Relaxed crystal structures

CaNi5 (P6/mmm), relaxed in PBEsol:
{"group": "P6/mmm", "cell": {"a": 4.848, "c": 3.877}, "sites": [["Ca", "1a", 0, 0, 0], ["Ni", "2c", "1/3", "2/3", 0], ["Ni", "3g", 0.5, 0, 0.5]]}

Hf2Mn3Ni (R-3m), relaxed in r2SCAN:
{"group": "R-3m", "cell": {"a": 5.164, "c": 12.052}, "sites": [["Hf", "6c", 0, 0, 0.3746], ["Mn", "9d", 0.5, 0, 0.5], ["Ni", "3a", 0, 0, 0]]}
